Relaxed surfaces of In2PdPt (Fm-3m)

Miller indices refer to the conventional cell with roughly a = 6.5 Å. A slab's termination, or an adsorbate's site, needn't be the most stable one. Unless it was free, the lattice is the bulk crystal's, which may come from another functional.

A (110) slab (14 In, 7 Pd and 7 Pt atoms), relaxed in r2SCAN+rVV10:
28
Lattice="4.6089 0 0 0 6.518 0 0 0 28.1668" pbc="T T F"
In 2.304 1.652 7.012
In 2.304 4.866 7.012
Pd 0 0 7.242
Pt 0 3.259 7.312
Pt 2.304 0 9.525
In 0 1.612 9.452
In 0 4.906 9.452
Pd 2.304 3.259 9.558
Pt 0 3.259 11.74
Pd 0 0 11.791
In 2.304 1.627 11.792
In 2.304 4.891 11.792
Pt 2.304 0 14.083
In 0 1.642 14.083
Pd 2.304 3.259 14.083
In 0 4.876 14.083
Pd 0 0 16.375
In 2.304 1.627 16.375
Pt 0 3.259 16.426
In 2.304 4.891 16.375
Pt 2.304 0 18.642
Pd 2.304 3.259 18.609
In 0 1.612 18.715
In 0 4.906 18.715
Pd 0 0 20.924
Pt 0 3.259 20.854
In 2.304 1.652 21.155
In 2.304 4.866 21.155

A (111) slab (16 In, 8 Pd and 8 Pt atoms), relaxed in r2SCAN+rVV10:
32
Lattice="4.6089 0 0 0 7.9829 0 0 0 29.3927" pbc="T T F"
Pd 0 0.001 7.598
In 2.304 6.61 7.944
In 0 2.669 8.002
Pt 0 5.309 9.004
Pt 2.304 1.294 9.104
In 2.304 3.977 9.818
In 0 7.954 10.164
Pd 0 2.702 10.876
Pd 2.304 6.561 10.918
In 2.304 1.337 11.846
In 0 5.287 11.845
Pt 2.304 3.98 12.823
Pt 0 7.971 12.924
In 0 2.673 13.731
In 2.304 6.628 13.702
Pd 2.304 1.325 14.65
Pd 0 5.327 14.743
In 0 0.024 15.69
In 2.304 3.979 15.662
Pt 2.304 6.665 16.469
Pt 0 2.672 16.57
In 2.304 1.366 17.547
In 0 5.315 17.546
Pd 0 0.092 18.475
Pd 2.304 3.951 18.516
In 2.304 6.681 19.229
In 0 2.675 19.574
Pt 0 5.358 20.289
Pt 2.304 1.344 20.389
In 0 0.043 21.448
In 2.304 3.983 21.391
Pd 2.304 6.651 21.795

A (331) slab (28 In, 14 Pd and 14 Pt atoms), relaxed in r2SCAN+rVV10 with the first 22 atoms held:
56
Lattice="9.2178 0 0 2.3045 10.0449 0 0 0 24.8073" pbc="T T F"
In 2.304 5.815 10.534
In 6.913 5.815 10.534
Pt 4.609 4.229 10.908
Pt 9.218 4.229 10.908
In 2.304 2.643 11.282
In 6.913 2.643 11.282
Pd 4.609 1.057 11.656
Pd 9.218 1.057 11.656
In 4.609 9.516 12.03
In 9.218 9.516 12.03
Pt 2.304 7.93 12.404
Pt 6.913 7.93 12.404
In 4.609 6.344 12.777
In 9.218 6.344 12.777
Pd 2.304 4.758 13.151
Pd 6.913 4.758 13.151
In 4.609 3.172 13.525
In 9.218 3.172 13.525
Pt 2.304 1.586 13.899
Pt 6.913 1.586 13.899
In 0 0 14.273
In 4.609 0 14.273
Pd 2.308 9.811 7.512
In 4.632 8.441 7.564
In 9.201 8.437 7.559
In 4.629 5.289 8.083
In 9.206 5.296 8.095
Pt 2.311 6.856 8.095
Pt 6.916 6.925 8.089
Pd 2.322 3.801 8.748
In 4.608 2.123 8.843
In 9.228 2.163 8.78
Pd 6.905 3.769 8.759
Pt 2.295 0.609 9.42
Pt 6.932 0.604 9.422
In 6.915 9.108 9.679
In 2.308 8.966 9.909
Pd 4.656 7.379 10.274
Pd 9.168 7.393 10.276
Pd 4.562 8.482 14.533
Pd 9.268 8.468 14.531
In 6.91 6.895 14.899
In 2.303 6.752 15.128
Pt 4.619 5.207 15.387
Pt 9.2 5.211 15.385
Pd 9.226 2.047 16.048
In 2.306 3.693 15.964
In 6.903 3.652 16.028
Pd 4.591 2.015 16.06
In 2.285 0.526 16.724
In 6.926 0.519 16.712
Pt 2.302 8.936 16.718
Pt 6.907 9.004 16.712
In 4.586 7.42 17.244
In 9.234 7.423 17.248
Pd 6.91 6.05 17.296

A (211) slab (16 In, 8 Pd and 8 Pt atoms), relaxed in r2SCAN+rVV10:
32
Lattice="4.6089 0 0 0 11.2895 0 0 0 23.6534" pbc="T T F"
In 2.304 0.822 7.173
In 2.304 6.527 7.22
Pd 2.304 3.738 7.424
Pt 2.304 9.395 7.539
In 0 2.695 8.239
In 0 8.354 8.313
Pt 0 5.51 8.473
Pd 0 11.179 8.52
Pt 2.304 1.864 9.925
In 2.304 4.701 9.898
Pd 2.304 7.561 10.015
In 2.304 10.368 10.004
Pd 0 3.594 10.974
In 0 0.86 11.125
In 0 6.494 11.056
Pt 0 9.292 11.139
In 2.304 2.903 12.528
Pt 2.304 5.761 12.514
In 2.304 8.558 12.597
Pd 2.304 0.169 12.679
In 0 4.685 13.65
Pd 0 7.492 13.639
Pt 0 1.899 13.728
In 0 10.352 13.756
Pd 2.304 3.874 15.133
Pt 2.304 9.543 15.181
In 2.304 6.698 15.34
In 2.304 1.068 15.415
Pt 0 5.658 16.114
Pd 0 0.025 16.229
In 0 8.526 16.433
In 0 2.942 16.48
